Relaxed structures from a DFT study of Ti substituting for Si at the coincidence interface of C54 TiSi2(001) with Ti-terminated TiN(111)

They can include metastable forms and reference structures, such as a clean host or a free molecule. Learned potentials proposed many of the starting structures, and made any amorphous part.

A slab (N57Si83Ti119, net moment 9.8 μB), relaxed in r2SCAN with the first 59 atoms held:
259
Lattice="11.873 4.1324 0 2.3153 12.3972 0 0 0 33.44" pbc="T T F"
N 5.993 2.881 12.629
N 10.833 10.036 12.637
N 9.554 12.662 12.638
N 11.152 15.067 12.637
N 1.489 0.721 12.671
N 3.136 3.07 12.661
N 10.489 5.062 12.72
N 7.623 5.269 12.656
N 4.684 5.479 12.679
N 1.853 5.725 12.714
N 12.097 7.457 12.729
N 9.222 7.666 12.7
N 6.315 7.886 12.724
N 3.45 8.088 12.681
N 7.937 10.29 12.687
N 5.061 10.464 12.736
N 2.166 10.709 12.698
N 12.441 12.46 12.67
N 6.671 12.865 12.661
Ti 6.109 4.567 13.722
Ti 10.93 11.698 13.731
Ti 4.564 2.109 13.843
Ti 7.717 6.919 13.849
Ti 9.324 9.356 13.83
Ti 5.141 12.143 13.834
Ti 1.655 2.391 13.873
Ti 8.968 4.285 13.901
Ti 3.227 4.673 13.916
Ti 4.81 7.104 13.888
Ti 1.941 7.447 13.91
Ti 12.232 9.164 13.885
Ti 3.497 9.743 13.884
Ti 8.077 11.992 13.892
Ti 2.341 12.381 13.874
Ti 12.467 14.15 13.855
Ti 9.672 14.332 13.866
Ti 10.572 6.721 13.986
Ti 6.492 9.552 13.988
Si 6.182 6.657 16.047
Si 10.833 9.557 16.049
Si 13.532 13.508 16.039
Si 8.488 13.602 16.032
Si 1.203 1.204 16.094
Si 3.486 2.709 16.054
Si 8.522 5.519 16.061
Si 8.543 10.79 16.062
Si 3.856 11.013 16.078
Si 10.798 15.091 16.07
Ti 6.071 3.892 16.218
Si 3.765 5.577 16.19
Si 1.316 6.602 16.196
Ti 10.915 12.4 16.217
Ti 1.279 3.96 16.28
Ti 10.782 3.991 16.3
Ti 3.899 8.213 16.301
Ti 8.494 8.15 16.286
Ti 6.212 12.269 16.264
Si 6.184 9.599 16.443
Si 10.831 6.714 16.457
Ti 4.488 2.155 6.504
Ti 1.608 2.373 6.51
Ti 8.99 4.333 6.507
Ti 6.106 4.551 6.503
Ti 3.222 4.767 6.507
Ti 10.603 6.722 6.513
Ti 7.722 6.941 6.51
Ti 4.84 7.161 6.512
Ti 1.958 7.377 6.51
Ti 12.215 9.114 6.511
Ti 9.335 9.328 6.511
Ti 6.455 9.548 6.514
Ti 3.575 9.77 6.515
Ti 10.95 11.723 6.502
Ti 8.069 11.939 6.505
Ti 5.189 12.158 6.512
Ti 2.312 12.38 6.511
Ti 12.569 14.12 6.505
Ti 9.687 14.336 6.499
N 2.988 1.429 7.669
N 7.487 3.607 7.662
N 4.602 3.824 7.663
N 1.723 4.041 7.671
N 11.983 5.781 7.675
N 9.105 5.998 7.674
N 6.219 6.217 7.67
N 3.337 6.436 7.67
N 10.717 8.386 7.674
N 7.835 8.604 7.674
N 4.955 8.823 7.676
N 2.077 9.044 7.672
N 12.332 10.782 7.669
N 9.449 10.995 7.667
N 6.569 11.213 7.671
N 3.691 11.435 7.677
N 11.066 13.393 7.661
N 8.183 13.608 7.662
N 12.685 15.787 7.67
Ti 1.488 0.704 8.904
Ti 5.984 2.88 8.884
Ti 3.102 3.097 8.897
Ti 10.485 5.057 8.91
Ti 7.602 5.276 8.893
Ti 4.717 5.49 8.892
Ti 1.841 5.707 8.904
Ti 12.099 7.447 8.909
Ti 9.216 7.665 8.908
Ti 6.334 7.882 8.91
Ti 3.455 8.1 8.91
Ti 10.832 10.054 8.895
Ti 7.947 10.27 8.903
Ti 5.069 10.488 8.909
Ti 2.19 10.711 8.903
Ti 12.447 12.45 8.89
Ti 9.564 12.664 8.885
Ti 6.682 12.879 8.895
Ti 11.183 15.062 8.893
N 4.486 2.15 10.164
N 1.604 2.374 10.188
N 8.989 4.336 10.173
N 6.1 4.553 10.16
N 3.214 4.766 10.177
N 10.604 6.72 10.19
N 7.723 6.94 10.186
N 4.831 7.16 10.185
N 1.955 7.378 10.178
N 12.216 9.111 10.184
N 9.33 9.321 10.183
N 6.448 9.542 10.194
N 3.571 9.765 10.191
N 10.947 11.72 10.165
N 8.058 11.936 10.171
N 5.184 12.152 10.183
N 12.565 14.125 10.172
N 9.678 14.332 10.156
N 14.18 16.515 10.19
Ti 7.493 3.609 11.425
Ti 4.593 3.827 11.432
Ti 6.208 6.224 11.443
Ti 12.336 10.777 11.444
Ti 9.438 10.984 11.431
Ti 11.062 13.397 11.428
Ti 8.186 13.605 11.437
Ti 2.983 1.427 11.451
Ti 1.724 4.044 11.482
Ti 11.985 5.788 11.489
Ti 9.107 5.997 11.475
Ti 3.337 6.426 11.472
Ti 10.723 8.378 11.472
Ti 7.82 8.6 11.484
Ti 4.952 8.828 11.498
Ti 2.057 9.044 11.457
Ti 6.563 11.204 11.478
Ti 3.681 11.436 11.461
Ti 12.684 15.79 11.474
Ti 4.93 1.938 18.236
Ti 12.066 14.338 18.244
Si 7.365 3.337 18.292
Si 2.591 3.359 18.338
Si 4.876 4.688 18.306
Ti 7.312 6.075 18.315
Si 2.538 8.795 18.344
Ti 9.694 10.21 18.315
Si 2.576 11.588 18.327
Si 12.121 11.603 18.315
Si 9.618 12.94 18.297
Si 4.856 12.962 18.3
Si 9.642 4.72 18.383
Ti 2.561 6.077 18.394
Ti 12.091 6.055 18.424
Si 4.996 7.46 18.4
Si 9.686 7.472 18.429
Si 7.316 8.815 18.42
Si 12.013 8.82 18.396
Ti 4.9 10.23 18.406
Si 7.358 11.56 18.361
Si 4.988 3.321 20.43
Si 7.243 12.959 20.446
Ti 9.662 14.337 20.448
Si 0.162 0.524 20.515
Ti 2.576 1.943 20.47
Si 2.527 4.681 20.504
Si 7.279 4.663 20.454
Ti 4.929 6.056 20.487
Ti 9.691 6.066 20.527
Si 7.338 7.444 20.501
Si 2.585 7.476 20.512
Si 12.094 7.481 20.505
Si 4.903 8.809 20.502
Si 9.655 8.839 20.512
Ti 2.553 10.206 20.488
Ti 7.311 10.215 20.517
Ti 12.057 10.234 20.501
Si 4.955 11.631 20.497
Si 9.734 11.621 20.471
Si 12.01 12.96 20.466
Si 12.069 15.714 20.453
Si 1.358 2.619 22.595
Si 6.114 2.613 22.561
Ti 3.77 4.004 22.609
Ti 8.519 4.007 22.584
Si 1.401 5.412 22.627
Si 6.173 5.396 22.571
Si 10.933 5.398 22.641
Si 3.711 6.75 22.626
Si 8.479 6.771 22.631
Ti 6.126 8.143 22.614
Ti 10.877 8.141 22.625
Si 3.76 9.509 22.62
Si 8.528 9.527 22.632
Si 6.065 10.892 22.605
Ti 3.722 12.268 22.621
Ti 8.472 12.27 22.596
Si 6.125 13.675 22.602
Si 10.878 13.654 22.617
Si 13.178 15.023 22.605
Si 10.824 10.871 22.657
Ti 13.221 12.26 22.65
Si 1.429 1.278 24.731
Ti 1.402 4.001 24.721
Ti 6.141 4.006 24.694
Si 8.518 5.397 24.71
Si 6.125 6.727 24.711
Si 6.138 9.535 24.73
Si 3.705 10.876 24.739
Si 8.477 10.892 24.737
Ti 6.101 12.275 24.746
Si 8.468 13.694 24.713
Si 13.244 13.694 24.74
Si 10.783 15.041 24.733
Si 3.702 2.648 24.791
Ti 10.893 4.01 24.787
Si 3.822 5.396 24.754
Si 10.897 6.802 24.812
Ti 3.733 8.142 24.79
Ti 8.507 8.133 24.808
Si 10.904 9.49 24.771
Ti 10.865 12.291 24.835
Si 1.335 6.695 24.871
Si 9.593 4.855 26.826
Si 5.145 7.451 26.82
Si 7.197 8.908 26.842
Si 4.847 12.99 26.824
Si 9.499 13.095 26.836
Ti 11.996 14.373 26.837
Ti 4.907 1.956 26.878
Si 7.352 3.386 26.865
Si 4.97 4.61 26.859
Ti 12.115 5.983 26.909
Ti 7.355 6.122 26.853
Ti 2.799 6.232 26.943
Si 2.367 8.93 26.882
Ti 4.92 10.192 26.861
Ti 9.663 10.282 26.885
Si 2.661 11.509 26.859
Si 7.381 11.575 26.854
Si 2.515 3.481 27.007
Si 9.957 7.546 26.963
Ti 12.179 9.025 26.964
Si 12.204 11.595 27.126

A slab (N57Si84Ti118, net moment 11 μB), relaxed in r2SCAN with the first 59 atoms held:
259
Lattice="11.873 4.1324 0 2.3153 12.3972 0 0 0 33.44" pbc="T T F"
N 5.993 2.881 12.629
N 10.833 10.036 12.637
N 9.554 12.662 12.638
N 11.152 15.067 12.637
N 1.489 0.721 12.671
N 3.136 3.07 12.661
N 10.489 5.062 12.72
N 7.623 5.269 12.656
N 4.684 5.479 12.679
N 1.853 5.725 12.714
N 12.097 7.457 12.729
N 9.222 7.666 12.7
N 6.315 7.886 12.724
N 3.45 8.088 12.681
N 7.937 10.29 12.687
N 5.061 10.464 12.736
N 2.166 10.709 12.698
N 12.441 12.46 12.67
N 6.671 12.865 12.661
Ti 6.109 4.567 13.722
Ti 10.93 11.698 13.731
Ti 4.564 2.109 13.843
Ti 7.717 6.919 13.849
Ti 9.324 9.356 13.83
Ti 5.141 12.143 13.834
Ti 1.655 2.391 13.873
Ti 8.968 4.285 13.901
Ti 3.227 4.673 13.916
Ti 4.81 7.104 13.888
Ti 1.941 7.447 13.91
Ti 12.232 9.164 13.885
Ti 3.497 9.743 13.884
Ti 8.077 11.992 13.892
Ti 2.341 12.381 13.874
Ti 12.467 14.15 13.855
Ti 9.672 14.332 13.866
Ti 10.572 6.721 13.986
Ti 6.492 9.552 13.988
Si 6.182 6.657 16.047
Si 10.833 9.557 16.049
Si 13.532 13.508 16.039
Si 8.488 13.602 16.032
Si 1.203 1.204 16.094
Si 3.486 2.709 16.054
Si 8.522 5.519 16.061
Si 8.543 10.79 16.062
Si 3.856 11.013 16.078
Si 10.798 15.091 16.07
Ti 6.071 3.892 16.218
Si 3.765 5.577 16.19
Si 1.316 6.602 16.196
Ti 10.915 12.4 16.217
Ti 1.279 3.96 16.28
Ti 10.782 3.991 16.3
Ti 3.899 8.213 16.301
Ti 8.494 8.15 16.286
Ti 6.212 12.269 16.264
Si 6.184 9.599 16.443
Si 10.831 6.714 16.457
Ti 4.488 2.155 6.504
Ti 1.608 2.373 6.511
Ti 8.991 4.333 6.507
Ti 6.106 4.551 6.503
Ti 3.222 4.767 6.507
Ti 10.603 6.722 6.513
Ti 7.722 6.941 6.51
Ti 4.84 7.161 6.512
Ti 1.958 7.377 6.51
Ti 12.215 9.114 6.511
Ti 9.335 9.328 6.511
Ti 6.455 9.548 6.514
Ti 3.575 9.77 6.515
Ti 10.95 11.723 6.502
Ti 8.069 11.939 6.505
Ti 5.189 12.158 6.512
Ti 2.312 12.38 6.511
Ti 12.569 14.12 6.505
Ti 9.687 14.336 6.499
N 2.988 1.429 7.669
N 7.487 3.607 7.662
N 4.602 3.824 7.663
N 1.723 4.041 7.671
N 11.983 5.781 7.675
N 9.105 5.998 7.674
N 6.219 6.217 7.67
N 3.337 6.436 7.67
N 10.717 8.386 7.674
N 7.835 8.604 7.674
N 4.955 8.823 7.676
N 2.077 9.044 7.673
N 12.332 10.782 7.669
N 9.449 10.995 7.667
N 6.569 11.213 7.671
N 3.691 11.435 7.677
N 11.066 13.393 7.661
N 8.183 13.608 7.662
N 12.685 15.787 7.67
Ti 1.488 0.704 8.904
Ti 5.984 2.88 8.884
Ti 3.102 3.097 8.897
Ti 10.485 5.057 8.91
Ti 7.602 5.276 8.893
Ti 4.717 5.49 8.892
Ti 1.841 5.707 8.904
Ti 12.099 7.447 8.909
Ti 9.216 7.665 8.908
Ti 6.334 7.882 8.91
Ti 3.455 8.1 8.91
Ti 10.832 10.054 8.895
Ti 7.947 10.27 8.903
Ti 5.069 10.488 8.909
Ti 2.19 10.711 8.903
Ti 12.447 12.45 8.89
Ti 9.564 12.664 8.885
Ti 6.682 12.879 8.895
Ti 11.183 15.062 8.893
N 4.486 2.15 10.164
N 1.604 2.374 10.188
N 8.989 4.336 10.173
N 6.1 4.553 10.16
N 3.214 4.766 10.177
N 10.604 6.72 10.19
N 7.723 6.94 10.186
N 4.831 7.161 10.185
N 1.955 7.378 10.178
N 12.216 9.111 10.184
N 9.33 9.321 10.183
N 6.448 9.542 10.194
N 3.571 9.766 10.191
N 10.947 11.72 10.165
N 8.058 11.936 10.171
N 5.184 12.152 10.183
N 12.565 14.125 10.172
N 9.678 14.332 10.156
N 14.18 16.515 10.19
Ti 7.493 3.609 11.425
Ti 4.593 3.826 11.432
Ti 6.208 6.224 11.443
Ti 12.336 10.777 11.444
Ti 9.438 10.984 11.431
Ti 11.062 13.397 11.428
Ti 8.186 13.605 11.437
Ti 2.983 1.427 11.451
Ti 1.724 4.044 11.482
Ti 11.985 5.787 11.489
Ti 9.107 5.997 11.475
Ti 3.337 6.426 11.472
Ti 10.722 8.378 11.473
Ti 7.82 8.6 11.484
Ti 4.952 8.828 11.498
Ti 2.057 9.044 11.457
Ti 6.563 11.204 11.478
Ti 3.681 11.436 11.461
Ti 12.684 15.79 11.474
Ti 4.931 1.94 18.235
Ti 12.067 14.342 18.236
Si 7.368 3.344 18.291
Si 2.593 3.356 18.336
Si 4.875 4.69 18.309
Ti 7.314 6.076 18.319
Si 2.537 8.793 18.338
Ti 9.692 10.207 18.314
Si 2.576 11.587 18.324
Si 12.118 11.6 18.309
Si 9.619 12.946 18.288
Si 4.858 12.962 18.303
Si 9.643 4.726 18.381
Ti 2.559 6.074 18.389
Ti 12.094 6.056 18.425
Si 4.996 7.458 18.407
Si 9.688 7.474 18.43
Si 7.312 8.811 18.423
Si 12.01 8.816 18.396
Ti 4.899 10.227 18.409
Si 7.353 11.555 18.359
Si 4.989 3.321 20.43
Si 7.245 12.957 20.435
Si 12.005 12.964 20.435
Ti 9.654 14.34 20.44
Si 12.062 15.719 20.444
Si 0.167 0.518 20.509
Ti 2.567 1.947 20.474
Si 2.532 4.681 20.499
Si 7.274 4.665 20.465
Ti 4.935 6.053 20.5
Ti 9.684 6.071 20.526
Si 7.342 7.447 20.517
Si 2.592 7.467 20.5
Si 12.091 7.478 20.514
Si 4.903 8.807 20.512
Si 9.653 8.84 20.517
Ti 2.555 10.199 20.481
Ti 7.311 10.213 20.518
Ti 12.062 10.23 20.495
Si 4.956 11.632 20.5
Si 9.723 11.621 20.459
Si 1.365 2.626 22.64
Si 6.118 2.627 22.575
Ti 3.775 4.008 22.598
Ti 8.529 4.011 22.594
Si 1.412 5.387 22.62
Si 6.183 5.396 22.6
Si 10.937 5.405 22.604
Si 3.709 6.763 22.623
Ti 6.118 8.136 22.632
Ti 10.876 8.146 22.633
Si 3.758 9.521 22.642
Si 6.056 10.875 22.599
Si 10.81 10.886 22.597
Ti 3.719 12.272 22.632
Ti 8.463 12.27 22.589
Ti 13.219 12.273 22.599
Si 6.127 13.66 22.57
Si 10.875 13.654 22.578
Si 13.184 15.019 22.574
Si 8.473 6.761 22.659
Si 8.52 9.522 22.656
Si 3.773 2.595 24.709
Ti 10.911 4.008 24.714
Si 3.796 5.387 24.737
Si 6.134 6.734 24.746
Si 10.909 6.73 24.746
Si 1.328 6.76 24.737
Si 10.864 9.547 24.745
Si 6.087 9.551 24.744
Ti 6.082 12.272 24.71
Si 8.499 13.68 24.712
Si 13.219 13.685 24.71
Si 10.808 14.999 24.716
Si 1.462 1.26 24.775
Ti 1.39 4.02 24.821
Ti 6.157 4.011 24.753
Si 8.585 5.369 24.759
Ti 3.732 8.129 24.825
Si 3.659 10.89 24.776
Si 8.408 10.914 24.756
Ti 10.837 12.269 24.757
Ti 8.498 8.142 24.855
Si 2.766 3.244 26.838
Si 7.454 3.331 26.837
Ti 2.563 6.074 26.824
Si 2.353 8.909 26.839
Si 9.531 12.956 26.833
Ti 5.006 1.967 26.877
Si 9.777 4.624 26.925
Si 4.867 4.723 26.888
Ti 7.397 6.067 26.856
Ti 12.162 6.088 26.889
Si 5.12 7.336 26.892
Si 9.893 7.331 26.884
Si 11.878 8.941 26.892
Si 7.102 8.952 26.883
Ti 4.833 10.194 26.887
Ti 9.599 10.215 26.851
Si 12.135 11.551 26.887
Si 2.457 11.656 26.931
Si 7.216 11.657 26.923
Si 4.982 12.89 26.929
Ti 11.985 14.313 26.877

A slab (N57Si83Ti119, net moment 5.7 μB), relaxed in r2SCAN with the first 59 atoms held:
259
Lattice="11.873 4.1324 0 2.3153 12.3972 0 0 0 33.44" pbc="T T F"
N 5.993 2.881 12.629
N 10.833 10.036 12.637
N 9.554 12.662 12.638
N 11.152 15.067 12.637
N 1.489 0.721 12.671
N 3.136 3.07 12.661
N 10.489 5.062 12.72
N 7.623 5.269 12.656
N 4.684 5.479 12.679
N 1.853 5.725 12.714
N 12.097 7.457 12.729
N 9.222 7.666 12.7
N 6.315 7.886 12.724
N 3.45 8.088 12.681
N 7.937 10.29 12.687
N 5.061 10.464 12.736
N 2.166 10.709 12.698
N 12.441 12.46 12.67
N 6.671 12.865 12.661
Ti 6.109 4.567 13.722
Ti 10.93 11.698 13.731
Ti 4.564 2.109 13.843
Ti 7.717 6.919 13.849
Ti 9.324 9.356 13.83
Ti 5.141 12.143 13.834
Ti 1.655 2.391 13.873
Ti 8.968 4.285 13.901
Ti 3.227 4.673 13.916
Ti 4.81 7.104 13.888
Ti 1.941 7.447 13.91
Ti 12.232 9.164 13.885
Ti 3.497 9.743 13.884
Ti 8.077 11.992 13.892
Ti 2.341 12.381 13.874
Ti 12.467 14.15 13.855
Ti 9.672 14.332 13.866
Ti 10.572 6.721 13.986
Ti 6.492 9.552 13.988
Si 6.182 6.657 16.047
Si 10.833 9.557 16.049
Si 13.532 13.508 16.039
Si 8.488 13.602 16.032
Si 1.203 1.204 16.094
Si 3.486 2.709 16.054
Si 8.522 5.519 16.061
Si 8.543 10.79 16.062
Si 3.856 11.013 16.078
Si 10.798 15.091 16.07
Ti 6.071 3.892 16.218
Si 3.765 5.577 16.19
Si 1.316 6.602 16.196
Ti 10.915 12.4 16.217
Ti 1.279 3.96 16.28
Ti 10.782 3.991 16.3
Ti 3.899 8.213 16.301
Ti 8.494 8.15 16.286
Ti 6.212 12.269 16.264
Si 6.184 9.599 16.443
Si 10.831 6.714 16.457
Ti 3.101 3.103 4.43
Ti 4.466 2.171 6.543
Ti 1.631 2.385 6.55
Ti 8.983 4.332 6.498
Ti 6.075 4.537 6.481
Ti 3.22 4.741 6.546
Ti 10.606 6.719 6.508
Ti 7.719 6.939 6.499
Ti 4.836 7.16 6.507
Ti 1.962 7.375 6.503
Ti 12.243 9.094 6.489
Ti 9.338 9.327 6.499
Ti 6.454 9.553 6.503
Ti 3.577 9.777 6.506
Ti 10.955 11.718 6.494
Ti 8.07 11.943 6.5
Ti 5.19 12.192 6.49
Ti 12.568 14.119 6.492
Ti 9.682 14.334 6.492
Ti 14.184 16.517 6.505
N 2.988 1.43 7.708
N 7.481 3.607 7.65
N 4.603 3.824 7.703
N 1.723 4.042 7.709
N 11.969 5.775 7.678
N 9.102 5.998 7.666
N 6.217 6.214 7.657
N 3.339 6.451 7.674
N 10.721 8.386 7.661
N 7.835 8.604 7.664
N 4.956 8.826 7.668
N 2.078 9.046 7.664
N 12.335 10.777 7.657
N 9.451 10.993 7.659
N 6.567 11.217 7.659
N 3.694 11.44 7.665
N 11.066 13.391 7.653
N 8.195 13.599 7.665
N 12.683 15.788 7.661
Ti 1.479 0.701 8.909
Ti 5.993 2.874 8.889
Ti 3.102 3.097 8.943
Ti 10.478 5.054 8.907
Ti 7.595 5.275 8.883
Ti 4.719 5.501 8.898
Ti 1.842 5.716 8.909
Ti 12.09 7.444 8.914
Ti 9.215 7.665 8.9
Ti 6.335 7.883 8.902
Ti 3.456 8.108 8.907
Ti 10.837 10.049 8.886
Ti 7.948 10.268 8.895
Ti 5.071 10.494 8.9
Ti 2.187 10.714 8.896
Ti 12.45 12.451 8.883
Ti 9.571 12.66 8.882
Ti 6.69 12.872 8.9
Ti 11.182 15.059 8.886
N 4.491 2.147 10.174
N 1.598 2.372 10.198
N 8.984 4.334 10.17
N 6.1 4.553 10.159
N 3.215 4.773 10.188
N 10.598 6.718 10.19
N 7.721 6.94 10.181
N 4.832 7.167 10.185
N 1.956 7.384 10.179
N 12.216 9.11 10.183
N 9.331 9.32 10.178
N 6.449 9.543 10.19
N 3.571 9.771 10.188
N 10.951 11.717 10.163
N 8.063 11.932 10.171
N 5.184 12.153 10.182
N 12.565 14.125 10.168
N 9.682 14.329 10.157
N 14.175 16.513 10.19
Ti 7.494 3.61 11.424
Ti 4.595 3.827 11.436
Ti 6.209 6.225 11.442
Ti 12.335 10.778 11.442
Ti 9.438 10.983 11.428
Ti 11.063 13.396 11.427
Ti 8.187 13.605 11.438
Ti 2.983 1.425 11.455
Ti 1.722 4.045 11.486
Ti 11.985 5.787 11.489
Ti 9.106 5.997 11.472
Ti 3.337 6.427 11.473
Ti 10.721 8.379 11.471
Ti 7.82 8.6 11.481
Ti 4.953 8.829 11.496
Ti 2.057 9.045 11.456
Ti 6.563 11.203 11.477
Ti 3.681 11.434 11.459
Ti 12.683 15.79 11.472
Ti 4.929 1.938 18.235
Ti 12.07 14.342 18.238
Si 7.366 3.339 18.291
Si 2.59 3.351 18.34
Si 4.874 4.686 18.309
Ti 7.312 6.074 18.315
Si 2.539 8.794 18.341
Ti 9.693 10.209 18.312
Si 2.579 11.589 18.329
Si 12.119 11.601 18.31
Si 9.619 12.947 18.29
Si 4.854 12.963 18.309
Si 9.64 4.721 18.38
Ti 2.559 6.073 18.389
Ti 12.089 6.054 18.429
Si 4.995 7.459 18.403
Si 9.684 7.472 18.427
Si 7.317 8.816 18.419
Si 12.01 8.813 18.399
Ti 4.904 10.233 18.412
Si 7.357 11.566 18.364
Si 4.991 3.315 20.435
Si 12.001 12.967 20.441
Ti 9.654 14.338 20.446
Si 0.167 0.517 20.527
Ti 2.574 1.944 20.488
Si 2.53 4.68 20.498
Si 7.278 4.662 20.456
Ti 4.933 6.052 20.495
Ti 9.697 6.062 20.52
Si 7.337 7.444 20.495
Si 2.593 7.466 20.499
Si 12.096 7.474 20.519
Si 4.899 8.809 20.505
Si 9.661 8.84 20.503
Ti 2.546 10.202 20.487
Ti 7.299 10.22 20.514
Ti 12.062 10.232 20.498
Si 4.953 11.637 20.517
Si 9.723 11.621 20.46
Si 7.232 12.962 20.452
Si 12.069 15.717 20.451
Si 1.361 2.626 22.64
Si 6.111 2.619 22.579
Ti 3.768 4.003 22.595
Ti 8.519 4.002 22.588
Si 1.407 5.38 22.63
Si 6.168 5.379 22.596
Si 10.936 5.403 22.648
Si 3.712 6.75 22.626
Si 8.476 6.749 22.6
Ti 6.129 8.142 22.609
Ti 10.871 8.142 22.629
Si 3.763 9.519 22.62
Si 8.521 9.534 22.602
Si 6.062 10.89 22.634
Si 10.823 10.9 22.613
Ti 8.47 12.282 22.591
Ti 13.223 12.279 22.595
Si 6.124 13.681 22.64
Si 10.878 13.659 22.587
Si 13.184 15.032 22.608
Ti 3.726 12.284 22.658
Si 8.524 5.4 24.717
Si 6.128 6.735 24.709
Si 1.355 6.759 24.723
Ti 8.504 8.142 24.712
Si 3.706 10.847 24.744
Si 8.469 10.883 24.722
Si 8.43 13.684 24.717
Si 13.246 13.663 24.724
Si 10.797 15.021 24.717
Si 1.425 1.294 24.816
Si 3.71 2.651 24.75
Ti 1.39 4.009 24.811
Ti 6.14 4.011 24.757
Ti 10.901 3.999 24.807
Si 3.784 5.362 24.768
Si 10.835 6.768 24.781
Ti 3.748 8.136 24.788
Si 6.164 9.504 24.754
Si 10.911 9.524 24.755
Ti 6.076 12.251 24.81
Ti 10.833 12.289 24.792
Ti 4.849 1.956 26.841
Si 7.449 3.307 26.84
Si 9.572 4.765 26.841
Ti 2.555 6.105 26.843
Si 5.062 7.303 26.809
Ti 4.943 10.142 26.849
Si 12.162 11.525 26.835
Ti 12.004 14.328 26.836
Si 4.748 4.619 26.878
Ti 11.98 6.029 26.894
Ti 7.319 6.072 26.86
Si 9.658 7.53 26.89
Si 7.317 8.789 26.877
Si 11.954 8.83 26.869
Si 2.38 8.862 26.86
Ti 9.707 10.248 26.858
Si 2.747 11.52 26.875
Si 7.41 11.46 26.854
Si 4.771 13.082 26.938
Si 9.435 13.069 26.861
